Relaxed crystal structures

K2Mn3Br2Cl6 (R-3m), relaxed in r2SCAN+U+rVV10:
{"group": "R-3m", "cell": {"a": 7.633, "c": 21.082}, "sites": [["K", "6c", 0, 0, 0.3426], ["Mn", "9d", 0.5, 0, 0.5], ["Br", "6c", 0, 0, 0.0898], ["Cl", "18h", 0.1557, 0.8443, 0.2315]]}

CuMn3Cl8 (C2/m), relaxed in r2SCAN+U+rVV10:
{"group": "C2/m", "cell": {"a": 12.913, "b": 7.059, "c": 5.616, "beta": 93.23}, "sites": [["Cu", "2c", 0, 0, 0.5], ["Mn", "2b", 0, 0.5, 0], ["Mn", "4e", 0.25, 0.25, 0], ["Cl", "8j", 0.9229, 0.2394, 0.2594], ["Cl", "4i", 0.181, 0, 0.252], ["Cl", "4i", 0.6644, 0, 0.2392]]}

NiMn6Cl14 (P-3), relaxed in r2SCAN+U+rVV10:
{"group": "P-3", "cell": {"a": 9.647, "c": 5.668}, "sites": [["Ni", "1b", 0, 0, 0.5], ["Mn", "6g", 0.1423, 0.4213, 0.006], ["Cl", "6g", 0.1875, 0.2311, 0.2618], ["Cl", "6g", 0.4762, 0.0954, 0.2391], ["Cl", "2d", "1/3", "2/3", 0.2473]]}

NiMn12Cl26 (P-3), relaxed in r2SCAN+U+rVV10:
{"group": "P-3", "cell": {"a": 13.219, "c": 5.709}, "sites": [["Ni", "1b", 0, 0, 0.5], ["Mn", "6g", 0.0758, 0.3011, 0.0002], ["Mn", "6g", 0.386, 0.5393, 0.0055], ["Cl", "6g", 0.1246, 0.1739, 0.2609], ["Cl", "6g", 0.3568, 0.1015, 0.238], ["Cl", "6g", 0.2043, 0.4844, 0.2455], ["Cl", "6g", 0.4348, 0.4079, 0.2426], ["Cl", "2d", "2/3", "1/3", 0.2396]]}

NiMn12Cl20F6 (P-3), relaxed in r2SCAN+U+rVV10:
{"group": "P-3", "cell": {"a": 12.811, "c": 5.794}, "sites": [["Ni", "1b", 0, 0, 0.5], ["Mn", "6g", 0.0753, 0.3013, 0.0014], ["Mn", "6g", 0.3758, 0.5278, 0.004], ["Cl", "6g", 0.1268, 0.1762, 0.269], ["F", "6g", 0.3511, 0.1004, 0.1309], ["Cl", "6g", 0.1976, 0.4845, 0.2512], ["Cl", "6g", 0.4405, 0.4074, 0.2479], ["Cl", "2d", "2/3", "1/3", 0.2383]]}

NiMn12Cl21F5 (P1), relaxed in r2SCAN+U+rVV10:
{"group": "P1", "cell": {"a": 12.873, "b": 12.893, "c": 5.776, "alpha": 89.74, "beta": 90.68, "gamma": 120.02}, "sites": [["Ni", "1a", 0, 0, 0.5], ["Mn", "1a", 0.0747, 0.3024, 0.0007], ["Mn", "1a", 0.6984, 0.7743, -0.0026], ["Mn", "1a", 0.2217, 0.9189, 0.0027], ["Mn", "1a", 0.923, 0.6978, 0.9997], ["Mn", "1a", 0.3001, 0.2318, 1.0004], ["Mn", "1a", 0.7759, 0.0754, 0.9937], ["Mn", "1a", 0.3765, 0.5311, 0.0021], ["Mn", "1a", 0.4735, 0.8498, 0.0017], ["Mn", "1a", 0.1518, 0.6233, 0.0004], ["Mn", "1a", 0.6241, 0.4732, 0.9951], ["Mn", "1a", 0.5364, 0.1553, 0.9901], ["Mn", "1a", 0.8498, 0.3776, 0.9924], ["Cl", "1a", 0.1247, 0.1782, 0.2718], ["Cl", "1a", 0.8253, 0.9506, 0.2651], ["Cl", "1a", 0.0467, 0.8699, 0.2741], ["Cl", "1a", 0.8728, 0.8246, 0.7316], ["Cl", "1a", 0.1737, 0.0495, 0.7444], ["Cl", "1a", 0.9506, 0.1272, 0.7291], ["Cl", "1a", 0.3562, 0.1027, 0.2375], ["F", "1a", 0.9001, 0.2515, 0.1264], ["F", "1a", 0.7491, 0.6492, 0.1287], ["F", "1a", 0.6489, 0.9, 0.8649], ["F", "1a", 0.0978, 0.7477, 0.8681], ["F", "1a", 0.2496, 0.3536, 0.8683], ["Cl", "1a", 0.1989, 0.4854, 0.2493], ["Cl", "1a", 0.5178, 0.7158, 0.2487], ["Cl", "1a", 0.2877, 0.7983, 0.2487], ["Cl", "1a", 0.801, 0.5162, 0.7465], ["Cl", "1a", 0.482, 0.2864, 0.7538], ["Cl", "1a", 0.7146, 0.1991, 0.7428], ["Cl", "1a", 0.4435, 0.4141, 0.2469], ["Cl", "1a", 0.5987, 0.0338, 0.2444], ["Cl", "1a", 0.9693, 0.5602, 0.2457], ["Cl", "1a", 0.5584, 0.5931, 0.7502], ["Cl", "1a", 0.4058, 0.9688, 0.7561], ["Cl", "1a", 0.0323, 0.4407, 0.7482], ["Cl", "1a", 0.6723, 0.3372, 0.2353], ["Cl", "1a", 0.333, 0.6682, 0.7587]]}

NiMn12Cl21F5 (P1), relaxed in r2SCAN+U+rVV10:
{"group": "P1", "cell": {"a": 12.905, "b": 12.923, "c": 5.873, "alpha": 89.73, "beta": 90.22, "gamma": 120.03}, "sites": [["Ni", "1a", 0, 0, 0], ["Mn", "1a", 0.0751, 0.3063, -0.0027], ["Mn", "1a", 0.6947, 0.7714, -0.0043], ["Mn", "1a", 0.2244, 0.9171, 0.0036], ["Mn", "1a", 0.9219, 0.6934, 0.9959], ["Mn", "1a", 0.3038, 0.2354, 1.0012], ["Mn", "1a", 0.7723, 0.0761, 0.9923], ["Mn", "1a", 0.3766, 0.5314, 0.002], ["Mn", "1a", 0.4732, 0.8494, 0.0035], ["Mn", "1a", 0.1522, 0.6231, 0.0008], ["Mn", "1a", 0.6238, 0.4727, 0.9944], ["Mn", "1a", 0.5355, 0.1551, 0.9944], ["Mn", "1a", 0.8491, 0.3773, 0.9902], ["Cl", "1a", 0.1183, 0.1711, 0.2402], ["Cl", "1a", 0.8297, 0.9514, 0.237], ["Cl", "1a", 0.0431, 0.8738, 0.2411], ["Cl", "1a", 0.8786, 0.8313, 0.7563], ["Cl", "1a", 0.1722, 0.0493, 0.7672], ["Cl", "1a", 0.9532, 0.1227, 0.755], ["Cl", "1a", 0.3566, 0.1027, 0.2398], ["F", "1a", 0.8981, 0.254, 0.1246], ["F", "1a", 0.746, 0.6448, 0.1271], ["F", "1a", 0.6447, 0.8987, 0.8636], ["F", "1a", 0.1005, 0.7451, 0.8665], ["F", "1a", 0.2534, 0.3583, 0.8668], ["Cl", "1a", 0.1977, 0.4848, 0.2468], ["Cl", "1a", 0.5164, 0.7145, 0.247], ["Cl", "1a", 0.2868, 0.7968, 0.2491], ["Cl", "1a", 0.8012, 0.5154, 0.7459], ["Cl", "1a", 0.4835, 0.2868, 0.757], ["Cl", "1a", 0.7139, 0.1991, 0.7445], ["Cl", "1a", 0.443, 0.4144, 0.2453], ["Cl", "1a", 0.5973, 0.0331, 0.2438], ["Cl", "1a", 0.9678, 0.5588, 0.2414], ["Cl", "1a", 0.5588, 0.5928, 0.7511], ["Cl", "1a", 0.4074, 0.9695, 0.7608], ["Cl", "1a", 0.0333, 0.4422, 0.7487], ["Cl", "1a", 0.6715, 0.3369, 0.2312], ["Cl", "1a", 0.3341, 0.6689, 0.7632]]}

NiMn12Cl21F5 (P1), relaxed in r2SCAN+U+rVV10:
{"group": "P1", "cell": {"a": 12.91, "b": 12.932, "c": 6.191, "alpha": 76.49, "beta": 85.13, "gamma": 120.02}, "sites": [["Ni", "1a", 0, 0, 0], ["Mn", "1a", 0.076, 0.3075, -0.0072], ["Mn", "1a", 0.6945, 0.7705, 0.0019], ["Mn", "1a", 0.224, 0.9172, 0.002], ["Mn", "1a", 0.9222, 0.6932, -0.0014], ["Mn", "1a", 0.3041, 0.2358, -0.0022], ["Mn", "1a", 0.7734, 0.0765, -0.0056], ["Mn", "1a", 0.3764, 0.5311, -0.0007], ["Mn", "1a", 0.4722, 0.8479, 0.0103], ["Mn", "1a", 0.152, 0.6228, 0.0044], ["Mn", "1a", 0.6244, 0.4735, 0.9951], ["Mn", "1a", 0.5364, 0.1559, 0.9936], ["Mn", "1a", 0.8506, 0.3789, 0.9853], ["Cl", "1a", 0.0875, 0.1299, 0.2364], ["Cl", "1a", 0.7991, 0.9099, 0.2421], ["Cl", "1a", 0.0125, 0.8325, 0.2426], ["Cl", "1a", 0.9097, 0.873, 0.76], ["Cl", "1a", 0.2027, 0.0905, 0.7638], ["Cl", "1a", 0.984, 0.1643, 0.7523], ["Cl", "1a", 0.3255, 0.0613, 0.2394], ["F", "1a", 0.8825, 0.2328, 0.1221], ["F", "1a", 0.7289, 0.6212, 0.1303], ["F", "1a", 0.6612, 0.9202, 0.8693], ["F", "1a", 0.1175, 0.768, 0.8682], ["F", "1a", 0.2714, 0.3824, 0.863], ["Cl", "1a", 0.1652, 0.4412, 0.2466], ["Cl", "1a", 0.4816, 0.6674, 0.2509], ["Cl", "1a", 0.255, 0.755, 0.2522], ["Cl", "1a", 0.8342, 0.5595, 0.7451], ["Cl", "1a", 0.5165, 0.3307, 0.7539], ["Cl", "1a", 0.7461, 0.2408, 0.7414], ["Cl", "1a", 0.4105, 0.371, 0.2454], ["Cl", "1a", 0.567, 0.9916, 0.2484], ["Cl", "1a", 0.9352, 0.5146, 0.2414], ["Cl", "1a", 0.592, 0.6371, 0.7505], ["Cl", "1a", 0.4385, 0.0109, 0.7616], ["Cl", "1a", 0.0674, 0.488, 0.7478], ["Cl", "1a", 0.6416, 0.2961, 0.2298], ["Cl", "1a", 0.3655, 0.7118, 0.765]]}
